Relaxed crystal structures

NaTa2Si4N8 (Pnnm), relaxed in r2SCAN:
{"group": "Pnnm", "cell": {"a": 5.097, "b": 22.169, "c": 2.955}, "sites": [["Na", "2a", 0, 0, 0], ["Ta", "4g", 0.0088, 0.2505, 0], ["N", "4g", 0.3411, 0.1917, 0], ["N", "4g", 0.3439, 0.3066, 0], ["Si", "4g", 0.345, 0.116, 0], ["Si", "4g", 0.3415, 0.3817, 0], ["N", "4g", 0.6801, 0.0906, 0], ["N", "4g", 0.6731, 0.4113, 0]]}

KTa3MoSi8N16 (P-6m2), relaxed in r2SCAN:
{"group": "P-6m2", "cell": {"a": 5.87, "c": 12.088}, "sites": [["K", "1b", 0, 0, 0.5], ["Mo", "1a", 0, 0, 0], ["Ta", "3j", 0.5033, 0.4967, 0], ["N", "2i", "2/3", "1/3", 0.1066], ["N", "6n", 0.1682, 0.8318, 0.1032], ["Si", "2i", "2/3", "1/3", 0.2476], ["Si", "6n", 0.1674, 0.8326, 0.244], ["N", "2h", "1/3", "2/3", 0.2892], ["N", "6n", 0.8345, 0.1655, 0.2909]]}

CsTa3MoSi8N16 (Pmm2), relaxed in r2SCAN:
{"group": "Pmm2", "cell": {"a": 5.869, "b": 12.835, "c": 5.084}, "sites": [["Cs", "1b", 0, 0.5, -0.0037], ["Mo", "1a", 0, 0, -0.0032], ["Ta", "1c", 0.5, 0, 0.0063], ["Ta", "2e", 0.2429, 0, 0.4974], ["N", "2g", 0, 0.0989, 0.332], ["N", "2h", 0.5, 0.0985, 0.3363], ["N", "4i", 0.2519, 0.0977, 0.832], ["Si", "2g", 0, 0.2311, 0.3333], ["Si", "2h", 0.5, 0.2316, 0.3338], ["Si", "4i", 0.2511, 0.2302, 0.8326], ["N", "2g", 0, 0.2735, 0.6673], ["N", "2h", 0.5, 0.2735, 0.6669], ["N", "4i", 0.2493, 0.2739, 0.1657]]}

NaHfW3Si8N16 (P-6m2), relaxed in r2SCAN:
{"group": "P-6m2", "cell": {"a": 5.845, "c": 11.275}, "sites": [["Na", "1b", 0, 0, 0.5], ["Hf", "1a", 0, 0, 0], ["W", "3j", 0.4997, 0.5003, 0], ["N", "2i", "2/3", "1/3", 0.112], ["N", "6n", 0.1716, 0.8284, 0.1116], ["Si", "2i", "2/3", "1/3", 0.2651], ["Si", "6n", 0.1684, 0.8316, 0.2616], ["N", "2h", "1/3", "2/3", 0.313], ["N", "6n", 0.8346, 0.1654, 0.3114]]}

NaTi2W7Si18N36 (P-6m2), relaxed in r2SCAN:
{"group": "P-6m2", "cell": {"a": 8.709, "c": 11.295}, "sites": [["Na", "1b", 0, 0, 0.5], ["W", "1a", 0, 0, 0], ["Ti", "1c", "1/3", "2/3", 0], ["Ti", "1e", "2/3", "1/3", 0], ["W", "6l", 0.334, 0.0013, 0], ["N", "6n", 0.1109, 0.8891, 0.1096], ["N", "6n", 0.4461, 0.5539, 0.1084], ["N", "6n", 0.7793, 0.2207, 0.1095], ["Si", "6n", 0.1119, 0.8881, 0.2612], ["Si", "6n", 0.4447, 0.5553, 0.261], ["Si", "6n", 0.7774, 0.2226, 0.2622], ["N", "6n", 0.2222, 0.7778, 0.3061], ["N", "6n", 0.5555, 0.4445, 0.3074], ["N", "6n", 0.8899, 0.1101, 0.3099]]}

KTiW3Si8N16 (P63/mmc), relaxed in r2SCAN:
{"group": "P6_3/mmc", "cell": {"a": 5.803, "c": 24.099}, "sites": [["K", "2a", 0, 0, 0], ["Ti", "2b", 0, 0, 0.25], ["W", "6h", 0.4995, 0.999, 0.25], ["N", "4f", "2/3", "1/3", 0.1979], ["N", "12k", 0.167, 0.334, 0.199], ["Si", "4f", "2/3", "1/3", 0.1266], ["Si", "12k", 0.1672, 0.3344, 0.1286], ["N", "4f", "1/3", "2/3", 0.1051], ["N", "12k", 0.8342, 0.6684, 0.1047]]}

KTiW3Si8N16 (Amm2), relaxed in r2SCAN:
{"group": "Amm2", "cell": {"a": 12.059, "b": 5.804, "c": 10.053}, "sites": [["K", "2b", 0.5, 0, 0.4958], ["Ti", "2a", 0, 0, 0.0001], ["W", "2a", 0, 0, 0.4992], ["W", "4d", 0, 0.2486, 0.2501], ["N", "4c", 0.1032, 0, 0.1671], ["N", "4c", 0.1029, 0, 0.6665], ["N", "8f", 0.1019, 0.249, 0.4164], ["Si", "4c", 0.2448, 0, 0.1667], ["Si", "4c", 0.2444, 0, 0.6671], ["Si", "8f", 0.2425, 0.2507, 0.4164], ["N", "4c", 0.2888, 0, 0.8333], ["N", "4c", 0.291, 0, 0.3341], ["N", "8f", 0.2903, 0.2512, 0.0829]]}
